Relaxed crystal structures

Sr39NdCu15HgO64 (P1), relaxed in r2SCAN+U:
{"group": "P1", "cell": {"a": 13.196, "b": 13.194, "c": 13.176, "alpha": 104.07, "beta": 104.07, "gamma": 120.98}, "sites": [["Hg", "1a", -0.0014, -0.0009, -0.0014], ["Nd", "1a", 0.76, 0.7388, 0.2484], ["Cu", "1a", 0.4996, 0.0001, 0.0002], ["Cu", "1a", 0.0005, 0.5002, 0], ["Cu", "1a", 0.5034, 0.5033, 0.0019], ["Cu", "1a", -0.0035, -0.0034, 0.4978], ["Cu", "1a", 0.4999, 0.0002, 0.5001], ["Cu", "1a", -0.0004, 0.4994, 0.4999], ["Cu", "1a", 0.5009, 0.5009, 0.5009], ["Cu", "1a", 0.2479, 0.248, -0.0007], ["Cu", "1a", 0.7461, 0.2528, 0.0001], ["Cu", "1a", 0.2532, 0.7467, -0.0002], ["Cu", "1a", 0.7508, 0.7509, 0.0025], ["Cu", "1a", 0.2534, 0.2534, 0.5078], ["Cu", "1a", 0.7496, 0.2499, 0.5002], ["Cu", "1a", 0.2504, 0.7502, 0.5], ["Cu", "1a", 0.7478, 0.7478, 0.4912], ["Sr", "1a", 0.126, 0.3784, 0.2512], ["Sr", "1a", 0.6289, 0.3782, 0.2499], ["Sr", "1a", 0.1233, 0.8707, 0.2511], ["Sr", "1a", 0.6184, 0.8783, 0.25], ["Sr", "1a", 0.128, 0.3778, 0.7506], ["Sr", "1a", 0.6221, 0.3719, 0.7501], ["Sr", "1a", 0.128, 0.8758, 0.7492], ["Sr", "1a", 0.6211, 0.873, 0.749], ["Sr", "1a", 0.7628, 0.2377, 0.2507], ["Sr", "1a", 0.2634, 0.7367, 0.2495], ["Sr", "1a", 0.2652, 0.2377, 0.2555], ["Sr", "1a", 0.263, 0.2373, 0.7518], ["Sr", "1a", 0.7627, 0.237, 0.7499], ["Sr", "1a", 0.263, 0.7359, 0.7501], ["Sr", "1a", 0.7622, 0.7351, 0.7446], ["Sr", "1a", 0.2644, 0.0101, 0.027], ["Sr", "1a", 0.762, 0.0178, 0.0281], ["Sr", "1a", 0.2634, 0.5118, 0.0262], ["Sr", "1a", 0.7637, 0.5124, 0.0244], ["Sr", "1a", 0.265, 0.0143, 0.5273], ["Sr", "1a", 0.7618, 0.0135, 0.5256], ["Sr", "1a", 0.2635, 0.5127, 0.5272], ["Sr", "1a", 0.7634, 0.5114, 0.5265], ["Sr", "1a", 0.4871, 0.2375, 0.4748], ["Sr", "1a", 0.9862, 0.2371, 0.4741], ["Sr", "1a", 0.4871, 0.737, 0.4727], ["Sr", "1a", 0.9878, 0.7355, 0.4744], ["Sr", "1a", 0.4854, 0.2361, 0.9741], ["Sr", "1a", 0.9824, 0.2375, 0.9723], ["Sr", "1a", 0.4883, 0.7377, 0.9749], ["Sr", "1a", 0.9913, 0.7348, 0.9719], ["Sr", "1a", 0.4852, 0.0151, 0.2506], ["Sr", "1a", 0.9939, 0.0214, 0.2557], ["Sr", "1a", 0.4814, 0.5077, 0.2483], ["Sr", "1a", 0.9857, 0.5127, 0.2495], ["Sr", "1a", 0.4874, 0.0138, 0.7506], ["Sr", "1a", 0.9824, 0.0091, 0.7437], ["Sr", "1a", 0.4896, 0.5149, 0.7527], ["Sr", "1a", 0.9872, 0.5119, 0.7494], ["O", "1a", 0.0048, 0.1417, 0.1366], ["O", "1a", 0.5076, 0.1237, 0.1158], ["O", "1a", 0.0074, 0.6229, 0.1155], ["O", "1a", 0.5138, 0.6271, 0.119], ["O", "1a", 0.0063, 0.1215, 0.6123], ["O", "1a", 0.5078, 0.1234, 0.6157], ["O", "1a", 0.0073, 0.6224, 0.6157], ["O", "1a", 0.5076, 0.6229, 0.6165], ["O", "1a", 0.0068, 0.3912, 0.3842], ["O", "1a", 0.5104, 0.395, 0.3851], ["O", "1a", 0.9949, 0.8817, 0.3787], ["O", "1a", 0.5075, 0.8927, 0.3844], ["O", "1a", 0.0082, 0.3926, 0.8844], ["O", "1a", 0.5085, 0.3935, 0.8873], ["O", "1a", 0.0049, 0.8678, 0.8623], ["O", "1a", 0.5068, 0.8914, 0.8849], ["O", "1a", 0.1087, 0.4932, 0.1156], ["O", "1a", 0.617, 0.5041, 0.1204], ["O", "1a", 0.1279, 0.9926, 0.1362], ["O", "1a", 0.607, 0.9927, 0.1162], ["O", "1a", 0.1073, 0.4913, 0.6151], ["O", "1a", 0.6078, 0.4918, 0.6157], ["O", "1a", 0.1073, 0.992, 0.6127], ["O", "1a", 0.6082, 0.9926, 0.6154], ["O", "1a", 0.378, 0.4935, 0.3851], ["O", "1a", 0.876, 0.4918, 0.3846], ["O", "1a", 0.3768, 0.9932, 0.3848], ["O", "1a", 0.872, 0.9863, 0.3807], ["O", "1a", 0.3793, 0.4936, 0.8877], ["O", "1a", 0.8769, 0.4917, 0.884], ["O", "1a", 0.3774, 0.9931, 0.8846], ["O", "1a", 0.8577, 0.9941, 0.8618], ["O", "1a", 0.2402, 0.3555, 0.1147], ["O", "1a", 0.7396, 0.3615, 0.117], ["O", "1a", 0.2447, 0.8539, 0.114], ["O", "1a", 0.7433, 0.8574, 0.1202], ["O", "1a", 0.2456, 0.3625, 0.6229], ["O", "1a", 0.7423, 0.3578, 0.6159], ["O", "1a", 0.243, 0.8582, 0.6156], ["O", "1a", 0.7385, 0.8523, 0.6056], ["O", "1a", 0.2432, 0.1292, 0.392], ["O", "1a", 0.7417, 0.1269, 0.3844], ["O", "1a", 0.2429, 0.6274, 0.3844], ["O", "1a", 0.7443, 0.6294, 0.3726], ["O", "1a", 0.2405, 0.125, 0.8843], ["O", "1a", 0.7391, 0.1306, 0.886], ["O", "1a", 0.245, 0.6231, 0.883], ["O", "1a", 0.7459, 0.6307, 0.8874], ["O", "1a", 0.3735, 0.2584, 0.1156], ["O", "1a", 0.8686, 0.2606, 0.1147], ["O", "1a", 0.3763, 0.7554, 0.1171], ["O", "1a", 0.8678, 0.7548, 0.1215], ["O", "1a", 0.3772, 0.2598, 0.6223], ["O", "1a", 0.8729, 0.2572, 0.6155], ["O", "1a", 0.3731, 0.7573, 0.6152], ["O", "1a", 0.8671, 0.7527, 0.6057], ["O", "1a", 0.1466, 0.261, 0.3927], ["O", "1a", 0.6417, 0.2581, 0.385], ["O", "1a", 0.1421, 0.7577, 0.3847], ["O", "1a", 0.6403, 0.7557, 0.3742], ["O", "1a", 0.1402, 0.2555, 0.8835], ["O", "1a", 0.6377, 0.2591, 0.8827], ["O", "1a", 0.1463, 0.7544, 0.8853], ["O", "1a", 0.6461, 0.7608, 0.888]]}

Sr39LaCu15HgO64 (C2), relaxed in r2SCAN+U:
{"group": "C2", "cell": {"a": 13.185, "b": 22.97, "c": 11.316, "beta": 89.13}, "sites": [["Hg", "2a", 0, -0.0003, 0], ["La", "2b", 0, 0.0111, 0.5], ["Cu", "2a", 0, 0.5001, 0], ["Cu", "2a", 0, 0.253, 0], ["Cu", "2a", 0, 0.7466, 0], ["Cu", "4c", 0.3749, 0.2496, 0.251], ["Cu", "4c", 0.8751, 0.2505, 0.2502], ["Cu", "4c", 0.2476, 0.0001, 0.5016], ["Cu", "4c", 0.8763, 0.0002, 0.2505], ["Cu", "4c", 0.3802, 0, 0.2542], ["Cu", "4c", 0.2504, 0.2503, 0.4999], ["Sr", "4c", 0.1245, 0.1269, 0.2525], ["Sr", "4c", 0.6243, 0.1248, 0.2475], ["Sr", "4c", 0.2475, 0.3742, 0.0012], ["Sr", "2b", 0, 0.3755, 0.5], ["Sr", "2b", 0, 0.8695, 0.5], ["Sr", "4c", 0.132, 0.9864, 0.2472], ["Sr", "4c", 0.6269, 0.9872, 0.2506], ["Sr", "4c", 0.2513, 0.2369, 0.0006], ["Sr", "2b", 0, 0.2377, 0.5], ["Sr", "2b", 0, 0.7347, 0.5], ["Sr", "2b", 0, 0.5132, 0.5], ["Sr", "4c", 0.2533, 0.0136, 0.0029], ["Sr", "4c", 0.6256, 0.2625, 0.25], ["Sr", "4c", 0.1244, 0.264, 0.2489], ["Sr", "4c", 0.9588, 0.872, 0.1375], ["Sr", "4c", 0.3328, 0.1248, 0.3875], ["Sr", "4c", 0.2061, 0.8748, 0.6388], ["Sr", "4c", 0.5823, 0.1246, 0.8878], ["Sr", "4c", 0.4575, 0.8761, 0.1391], ["Sr", "4c", 0.8307, 0.1269, 0.3859], ["Sr", "4c", 0.7072, 0.8746, 0.6375], ["Sr", "4c", 0.0822, 0.1282, 0.8912], ["O", "4c", 0.0986, 0.068, 0.0764], ["O", "4c", 0.4582, 0.3073, 0.3166], ["O", "4c", 0.3307, 0.0576, 0.5646], ["O", "4c", 0.7077, 0.3076, 0.8142], ["O", "4c", 0.5829, 0.0576, 0.0654], ["O", "4c", 0.9574, 0.3082, 0.316], ["O", "4c", 0.8393, 0.0574, 0.5602], ["O", "4c", 0.2082, 0.308, 0.8145], ["O", "4c", 0.8949, 0.9313, 0.9367], ["O", "4c", 0.2847, 0.1921, 0.2005], ["O", "4c", 0.1557, 0.9428, 0.4512], ["O", "4c", 0.5347, 0.1918, 0.6995], ["O", "4c", 0.4095, 0.9428, 0.9492], ["O", "4c", 0.7847, 0.1927, 0.1996], ["O", "4c", 0.6625, 0.9426, 0.4505], ["O", "4c", 0.0344, 0.1927, 0.6994], ["O", "4c", 0.9656, 0.0571, 0.3078], ["O", "4c", 0.3413, 0.3079, 0.55], ["O", "4c", 0.2126, 0.0579, 0.8019], ["O", "4c", 0.5895, 0.3041, 0.0495], ["O", "4c", 0.47, 0.0588, 0.3029], ["O", "4c", 0.8398, 0.3083, 0.5505], ["O", "4c", 0.7114, 0.0569, 0.7941], ["O", "4c", 0.091, 0.3102, 0.0512], ["O", "4c", 0.795, 0.9428, 0.1842], ["O", "4c", 0.1673, 0.1928, 0.4357], ["O", "4c", 0.0403, 0.943, 0.6822], ["O", "4c", 0.416, 0.1893, 0.9336], ["O", "4c", 0.2979, 0.9428, 0.1891], ["O", "4c", 0.6671, 0.1921, 0.4345], ["O", "4c", 0.5371, 0.9418, 0.6807], ["O", "4c", 0.9179, 0.1955, 0.9346]]}

Sr39NdCu15HgO64 (P1), relaxed in r2SCAN+U:
{"group": "P1", "cell": {"a": 10.395, "b": 10.396, "c": 17.472, "alpha": 76.46, "beta": 76.66, "gamma": 102.6}, "sites": [["Hg", "1a", 0.0027, 0.0027, -0.0008], ["Nd", "1a", 0.4525, 0.1829, 0.1143], ["Cu", "1a", 0.4986, 0.4963, 0.0011], ["Cu", "1a", 0.3764, 0.8788, 0.2495], ["Cu", "1a", 0.874, 0.3741, 0.251], ["Cu", "1a", 0.75, 0.7511, 0.4977], ["Cu", "1a", 0.2482, 0.2487, 0.5018], ["Cu", "1a", 0.126, 0.6247, 0.7495], ["Cu", "1a", 0.625, 0.1253, 0.7489], ["Cu", "1a", 0.2519, 0.2492, 0.0014], ["Cu", "1a", 0.7517, 0.7514, -0.0002], ["Cu", "1a", 0.6163, 0.1268, 0.2519], ["Cu", "1a", 0.1275, 0.62, 0.2532], ["Cu", "1a", -0.0007, -0.0003, 0.5], ["Cu", "1a", 0.4991, 0.5003, 0.4994], ["Cu", "1a", 0.3809, 0.8717, 0.7472], ["Cu", "1a", 0.8729, 0.3812, 0.7468], ["Sr", "1a", 0.3818, 0.8776, -0.0013], ["Sr", "1a", 0.8766, 0.3776, -0.0016], ["Sr", "1a", 0.747, 0.7468, 0.252], ["Sr", "1a", 0.2438, 0.2533, 0.2563], ["Sr", "1a", 0.1212, 0.6221, 0.5006], ["Sr", "1a", 0.6218, 0.1226, 0.5004], ["Sr", "1a", 0.5034, 0.504, 0.7478], ["Sr", "1a", -0.001, -0.0016, 0.7482], ["Sr", "1a", 0.1638, 0.9352, 0.1416], ["Sr", "1a", 0.6714, 0.4476, 0.1386], ["Sr", "1a", 0.5418, 0.8213, 0.3871], ["Sr", "1a", 0.0397, 0.3177, 0.3916], ["Sr", "1a", 0.9177, 0.6954, 0.6364], ["Sr", "1a", 0.4178, 0.1942, 0.6373], ["Sr", "1a", 0.2947, 0.5668, 0.888], ["Sr", "1a", 0.793, 0.075, 0.8852], ["Sr", "1a", 0.9416, 0.1672, 0.1413], ["Sr", "1a", 0.4444, 0.6654, 0.1385], ["Sr", "1a", 0.3158, 0.0432, 0.3899], ["Sr", "1a", 0.8198, 0.5423, 0.3878], ["Sr", "1a", 0.695, 0.9177, 0.6366], ["Sr", "1a", 0.1941, 0.4179, 0.6377], ["Sr", "1a", 0.0754, 0.7922, 0.8857], ["Sr", "1a", 0.5695, 0.2944, 0.8857], ["Sr", "1a", 0.3093, 0.08, 0.8573], ["Sr", "1a", 0.808, 0.5838, 0.8603], ["Sr", "1a", 0.681, 0.9586, 0.1133], ["Sr", "1a", 0.1811, 0.4559, 0.1127], ["Sr", "1a", 0.0551, 0.8326, 0.3621], ["Sr", "1a", 0.5533, 0.3321, 0.363], ["Sr", "1a", 0.4321, 0.7067, 0.6101], ["Sr", "1a", 0.9289, 0.2081, 0.6131], ["Sr", "1a", 0.0822, 0.3083, 0.8581], ["Sr", "1a", 0.5839, 0.8055, 0.861], ["Sr", "1a", 0.9607, 0.6783, 0.1137], ["Sr", "1a", 0.8305, 0.0561, 0.3624], ["Sr", "1a", 0.3309, 0.5556, 0.3634], ["Sr", "1a", 0.2083, 0.9292, 0.6127], ["Sr", "1a", 0.706, 0.4325, 0.6103], ["O", "1a", 0.1438, 0.8736, 0.0005], ["O", "1a", 0.6149, 0.3802, 0.0042], ["O", "1a", 0.4957, 0.7677, 0.2493], ["O", "1a", 0.9978, 0.2676, 0.2509], ["O", "1a", 0.8732, 0.6438, 0.4979], ["O", "1a", 0.3715, 0.1411, 0.5012], ["O", "1a", 0.2497, 0.5174, 0.7496], ["O", "1a", 0.7475, 0.0168, 0.7491], ["O", "1a", 0.8713, 0.1413, 0.0004], ["O", "1a", 0.3931, 0.6207, 0.0012], ["O", "1a", 0.7658, 0.4967, 0.2508], ["O", "1a", 0.2706, 1.0041, 0.2476], ["O", "1a", 0.6421, 0.8741, 0.4977], ["O", "1a", 0.1408, 0.3718, 0.5019], ["O", "1a", 0.5177, 0.249, 0.7489], ["O", "1a", 0.0171, 0.7471, 0.7493], ["O", "1a", 0.926, 0.9266, 0.1384], ["O", "1a", 0.4337, 0.4281, 0.1168], ["O", "1a", 0.3088, 0.812, 0.3641], ["O", "1a", 0.8088, 0.3089, 0.3662], ["O", "1a", 0.685, 0.6856, 0.6128], ["O", "1a", 0.1838, 0.1836, 0.6171], ["O", "1a", 0.0615, 0.5597, 0.8654], ["O", "1a", 0.56, 0.0604, 0.8647], ["O", "1a", 0.0653, 0.0642, 0.8613], ["O", "1a", 0.5513, 0.5484, 0.8861], ["O", "1a", 0.43, 0.9382, 0.1331], ["O", "1a", 0.9233, 0.4231, 0.1351], ["O", "1a", 0.8006, 0.8019, 0.3821], ["O", "1a", 0.2977, 0.2991, 0.3866], ["O", "1a", 0.1755, 0.6743, 0.6341], ["O", "1a", 0.6747, 0.1759, 0.6336], ["O", "1a", 0.3657, 0.1309, 0.0044], ["O", "1a", 0.8579, 0.6267, 0.0001], ["O", "1a", 0.7264, 0.0082, 0.2512], ["O", "1a", 0.2362, 0.4973, 0.252], ["O", "1a", 0.1074, 0.8763, 0.4999], ["O", "1a", 0.6068, 0.3768, 0.4991], ["O", "1a", 0.4889, 0.7478, 0.7484], ["O", "1a", 0.9792, 0.2586, 0.7473], ["O", "1a", 0.1276, 0.3544, 0.0014], ["O", "1a", 0.6289, 0.8593, 0], ["O", "1a", 0.005, 0.7263, 0.2527], ["O", "1a", 0.4932, 0.236, 0.2489], ["O", "1a", 0.8756, 0.1071, 0.5005], ["O", "1a", 0.3762, 0.6087, 0.499], ["O", "1a", 0.7488, 0.4892, 0.7479], ["O", "1a", 0.2586, 0.9785, 0.7473], ["O", "1a", 0.2043, 0.1986, 0.1174], ["O", "1a", 0.7013, 0.7008, 0.1156], ["O", "1a", 0.5695, 0.0772, 0.3672], ["O", "1a", 0.075, 0.5707, 0.3691], ["O", "1a", 0.9499, 0.9496, 0.6149], ["O", "1a", 0.4495, 0.45, 0.6149], ["O", "1a", 0.3308, 0.8223, 0.8624], ["O", "1a", 0.824, 0.3313, 0.8619], ["O", "1a", 0.3145, 0.3112, 0.8862], ["O", "1a", 0.8174, 0.8167, 0.8846], ["O", "1a", 0.674, 0.1891, 0.1362], ["O", "1a", 0.1943, 0.6873, 0.1381], ["O", "1a", 0.0644, 0.0656, 0.3843], ["O", "1a", 0.5643, 0.5655, 0.3842], ["O", "1a", 0.4445, 0.9387, 0.6313], ["O", "1a", 0.9387, 0.4447, 0.6309]]}

Sr39LaCu15HgO64 (Cm), relaxed in r2SCAN+U:
{"group": "Cm", "cell": {"a": 20.787, "b": 16.204, "c": 13.004, "beta": 128.7}, "sites": [["Sr", "2a", 0, 0, 0], ["Sr", "2a", 0.002, 0, 0.5081], ["Sr", "2a", 0.4985, 0, 0.0027], ["Sr", "4b", 0.108, 0.3863, 0.8612], ["Sr", "4b", 0.1118, 0.112, 0.8644], ["Sr", "4b", 0.1128, 0.1121, 0.365], ["Sr", "4b", 0.1133, 0.3886, 0.3644], ["Sr", "4b", 0.136, 0.3592, 0.1369], ["Sr", "4b", 0.1376, 0.1378, 0.1398], ["Sr", "4b", 0.1386, 0.1383, 0.6402], ["Sr", "4b", 0.1418, 0.3605, 0.6455], ["Sr", "4b", 0.2499, 0.2494, 0.0001], ["Sr", "4b", 0.2503, 0.2504, 0.5048], ["Sr", "4b", 0.3591, 0.1402, 0.3619], ["Sr", "4b", 0.3619, 0.1389, 0.8634], ["Sr", "4b", 0.3621, 0.363, 0.8652], ["Sr", "4b", 0.3645, 0.3597, 0.3656], ["Sr", "4b", 0.3871, 0.3886, 0.6388], ["Sr", "4b", 0.3883, 0.112, 0.1405], ["Sr", "4b", 0.3876, 0.1118, 0.6396], ["Sr", "4b", 0.3919, 0.386, 0.1454], ["La", "2a", 0.5006, 0, 0.4953], ["Cu", "2a", 0.25, 0, 0.627], ["Cu", "2a", 0.25, 0, 0.8774], ["Cu", "2a", 0.2512, 0, 0.1294], ["Cu", "2a", 0.2509, 0, 0.3771], ["Cu", "2a", 0.7491, 0, 0.6273], ["Cu", "2a", 0.7492, 0, 0.8776], ["Cu", "2a", 0.7504, 0, 0.3756], ["Cu", "4b", 0.0002, 0.2498, 0.1276], ["Cu", "4b", 0.0001, 0.2508, 0.6262], ["Cu", "4b", 0.0035, 0.2549, 0.3818], ["Cu", "4b", 0.4968, 0.2538, 0.8738], ["Hg", "2a", 0.7506, 0, 0.1262], ["O", "2a", 0.1343, 0, 0.5189], ["O", "2a", 0.1345, 0, 0.7545], ["O", "2a", 0.1362, 0, 0.0213], ["O", "2a", 0.1356, 0, 0.2552], ["O", "2a", 0.3654, 0, 0.9857], ["O", "2a", 0.3655, 0, 0.7492], ["O", "2a", 0.3679, 0, 0.4841], ["O", "2a", 0.3686, 0, 0.2564], ["O", "2a", 0.6118, 0, 0.9931], ["O", "2a", 0.6324, 0, 0.52], ["O", "2a", 0.6321, 0, 0.7491], ["O", "2a", 0.6351, 0, 0.2533], ["O", "2a", 0.8637, 0, 0.7488], ["O", "2a", 0.8645, 0, 0.9858], ["O", "2a", 0.8658, 0, 0.4835], ["O", "2a", 0.8898, 0, 0.272], ["O", "4b", 0.0003, 0.1354, 0.6205], ["O", "4b", 0.0001, 0.3654, 0.1211], ["O", "4b", 0.0007, 0.1341, 0.1198], ["O", "4b", 0.0021, 0.3733, 0.39], ["O", "4b", 0.0034, 0.1406, 0.3883], ["O", "4b", 0.1118, 0.2471, 0.981], ["O", "4b", 0.1154, 0.2503, 0.7495], ["O", "4b", 0.1157, 0.2497, 0.2509], ["O", "4b", 0.1192, 0.2532, 0.489], ["O", "4b", 0.2503, 0.1154, 0.3852], ["O", "4b", 0.2501, 0.1157, 0.6192], ["O", "4b", 0.2501, 0.1157, 0.8848], ["O", "4b", 0.2502, 0.3843, 0.3836], ["O", "4b", 0.2497, 0.3852, 0.6194], ["O", "4b", 0.2497, 0.3849, 0.8867], ["O", "4b", 0.2507, 0.1154, 0.1207], ["O", "4b", 0.2506, 0.3653, 0.1224], ["O", "4b", 0.3809, 0.2527, 0.7505], ["O", "4b", 0.3849, 0.2495, 0.52], ["O", "4b", 0.3847, 0.2501, 0.0191], ["O", "4b", 0.3888, 0.2463, 0.2586], ["O", "4b", 0.4968, 0.1391, 0.8809], ["O", "4b", 0.4982, 0.3701, 0.8829], ["O", "4b", 0.4997, 0.1322, 0.6154]]}

Sr39LaCu15CdO64 (C2), relaxed in r2SCAN+U:
{"group": "C2", "cell": {"a": 13.18, "b": 22.964, "c": 11.316, "beta": 89.12}, "sites": [["Cd", "2a", 0, -0.0003, 0], ["La", "2b", 0, 0.0112, 0.5], ["Cu", "2a", 0, 0.5002, 0], ["Cu", "2a", 0, 0.253, 0], ["Cu", "2a", 0, 0.7467, 0], ["Cu", "4c", 0.375, 0.2496, 0.2508], ["Cu", "4c", 0.875, 0.2506, 0.2502], ["Cu", "4c", 0.2476, 0.0001, 0.5016], ["Cu", "4c", 0.8761, 0.0002, 0.2509], ["Cu", "4c", 0.3802, 0.0001, 0.2543], ["Cu", "4c", 0.2504, 0.2503, 0.4999], ["Sr", "4c", 0.1252, 0.1266, 0.2492], ["Sr", "4c", 0.6245, 0.1247, 0.2476], ["Sr", "4c", 0.2494, 0.3747, -0.0011], ["Sr", "2b", 0, 0.3754, 0.5], ["Sr", "2b", 0, 0.8696, 0.5], ["Sr", "4c", 0.1317, 0.9863, 0.2465], ["Sr", "4c", 0.627, 0.9871, 0.2502], ["Sr", "4c", 0.2512, 0.2372, 0.0006], ["Sr", "2b", 0, 0.2376, 0.5], ["Sr", "2b", 0, 0.7347, 0.5], ["Sr", "2b", 0, 0.5132, 0.5], ["Sr", "4c", 0.2526, 0.0139, 0.0032], ["Sr", "4c", 0.6255, 0.2624, 0.2502], ["Sr", "4c", 0.1243, 0.2639, 0.249], ["Sr", "4c", 0.9593, 0.8724, 0.1371], ["Sr", "4c", 0.3323, 0.1248, 0.3876], ["Sr", "4c", 0.206, 0.8748, 0.6392], ["Sr", "4c", 0.5821, 0.1246, 0.8878], ["Sr", "4c", 0.4575, 0.8761, 0.1388], ["Sr", "4c", 0.831, 0.127, 0.3858], ["Sr", "4c", 0.7072, 0.8746, 0.6372], ["Sr", "4c", 0.0822, 0.1279, 0.8919], ["O", "4c", 0.0967, 0.067, 0.076], ["O", "4c", 0.4581, 0.3072, 0.3165], ["O", "4c", 0.3307, 0.0576, 0.5647], ["O", "4c", 0.7076, 0.3075, 0.8143], ["O", "4c", 0.5829, 0.0578, 0.0655], ["O", "4c", 0.9573, 0.3083, 0.316], ["O", "4c", 0.8391, 0.0574, 0.5602], ["O", "4c", 0.2084, 0.3081, 0.8143], ["O", "4c", 0.896, 0.9323, 0.938], ["O", "4c", 0.2847, 0.1921, 0.2002], ["O", "4c", 0.1557, 0.9428, 0.4514], ["O", "4c", 0.5347, 0.1918, 0.6995], ["O", "4c", 0.4095, 0.9429, 0.9494], ["O", "4c", 0.7846, 0.1928, 0.1997], ["O", "4c", 0.6625, 0.9426, 0.4504], ["O", "4c", 0.0344, 0.1928, 0.6997], ["O", "4c", 0.9654, 0.0571, 0.3081], ["O", "4c", 0.3414, 0.3079, 0.5499], ["O", "4c", 0.2126, 0.0579, 0.8018], ["O", "4c", 0.5894, 0.304, 0.0496], ["O", "4c", 0.4699, 0.0587, 0.3028], ["O", "4c", 0.8398, 0.3083, 0.5504], ["O", "4c", 0.7112, 0.0569, 0.794], ["O", "4c", 0.091, 0.3101, 0.0508], ["O", "4c", 0.7951, 0.9429, 0.1844], ["O", "4c", 0.1674, 0.1929, 0.4357], ["O", "4c", 0.0404, 0.943, 0.6821], ["O", "4c", 0.4162, 0.1894, 0.9337], ["O", "4c", 0.2982, 0.9428, 0.1893], ["O", "4c", 0.6672, 0.1922, 0.4345], ["O", "4c", 0.5372, 0.9419, 0.6808], ["O", "4c", 0.9179, 0.1956, 0.9346]]}

Sr39LaCu15CdO64 (C2), relaxed in r2SCAN:
{"group": "C2", "cell": {"a": 13.175, "b": 22.952, "c": 11.319, "beta": 89.17}, "sites": [["Cd", "2a", 0, -0.0003, 0], ["La", "2b", 0, 0.0112, 0.5], ["Cu", "2a", 0, 0.5002, 0], ["Cu", "2a", 0, 0.2531, 0], ["Cu", "2a", 0, 0.7466, 0], ["Cu", "4c", 0.375, 0.2496, 0.2508], ["Cu", "4c", 0.875, 0.2506, 0.2502], ["Cu", "4c", 0.2475, 0.0001, 0.5017], ["Cu", "4c", 0.8762, 0.0002, 0.251], ["Cu", "4c", 0.3803, 0.0001, 0.2543], ["Cu", "4c", 0.2504, 0.2504, 0.4999], ["Sr", "4c", 0.1253, 0.1266, 0.2491], ["Sr", "4c", 0.6245, 0.1247, 0.2476], ["Sr", "4c", 0.2494, 0.3746, -0.0012], ["Sr", "2b", 0, 0.3755, 0.5], ["Sr", "2b", 0, 0.8696, 0.5], ["Sr", "4c", 0.1317, 0.9863, 0.2464], ["Sr", "4c", 0.6271, 0.9871, 0.2502], ["Sr", "4c", 0.2512, 0.2372, 0.0006], ["Sr", "2b", 0, 0.2376, 0.5], ["Sr", "2b", 0, 0.7347, 0.5], ["Sr", "2b", 0, 0.5132, 0.5], ["Sr", "4c", 0.2525, 0.0139, 0.0032], ["Sr", "4c", 0.6255, 0.2624, 0.2502], ["Sr", "4c", 0.1243, 0.2639, 0.249], ["Sr", "4c", 0.9594, 0.8724, 0.137], ["Sr", "4c", 0.3323, 0.1249, 0.3876], ["Sr", "4c", 0.206, 0.8748, 0.6393], ["Sr", "4c", 0.5822, 0.1245, 0.8878], ["Sr", "4c", 0.4575, 0.8762, 0.1388], ["Sr", "4c", 0.831, 0.127, 0.3858], ["Sr", "4c", 0.7073, 0.8747, 0.6372], ["Sr", "4c", 0.0822, 0.1279, 0.892], ["O", "4c", 0.0969, 0.0672, 0.076], ["O", "4c", 0.4579, 0.3071, 0.3163], ["O", "4c", 0.3304, 0.0574, 0.5645], ["O", "4c", 0.7073, 0.3073, 0.8141], ["O", "4c", 0.5827, 0.0576, 0.0653], ["O", "4c", 0.9571, 0.3081, 0.3158], ["O", "4c", 0.8388, 0.0573, 0.56], ["O", "4c", 0.2082, 0.3079, 0.8141], ["O", "4c", 0.8958, 0.9322, 0.9379], ["O", "4c", 0.285, 0.1923, 0.2003], ["O", "4c", 0.1559, 0.943, 0.4515], ["O", "4c", 0.535, 0.1919, 0.6996], ["O", "4c", 0.4097, 0.9431, 0.9496], ["O", "4c", 0.7849, 0.193, 0.1998], ["O", "4c", 0.6629, 0.9428, 0.4505], ["O", "4c", 0.0347, 0.193, 0.6999], ["O", "4c", 0.9653, 0.057, 0.3078], ["O", "4c", 0.3412, 0.3077, 0.5497], ["O", "4c", 0.2122, 0.0578, 0.8015], ["O", "4c", 0.5891, 0.3037, 0.0494], ["O", "4c", 0.4697, 0.0586, 0.3027], ["O", "4c", 0.8395, 0.3082, 0.5503], ["O", "4c", 0.7108, 0.0567, 0.7937], ["O", "4c", 0.0907, 0.31, 0.0506], ["O", "4c", 0.7955, 0.9431, 0.1846], ["O", "4c", 0.1677, 0.1931, 0.4359], ["O", "4c", 0.0406, 0.9432, 0.6824], ["O", "4c", 0.4165, 0.1895, 0.9338], ["O", "4c", 0.2986, 0.943, 0.1896], ["O", "4c", 0.6674, 0.1924, 0.4347], ["O", "4c", 0.5373, 0.9421, 0.6809], ["O", "4c", 0.9181, 0.1959, 0.9348]]}
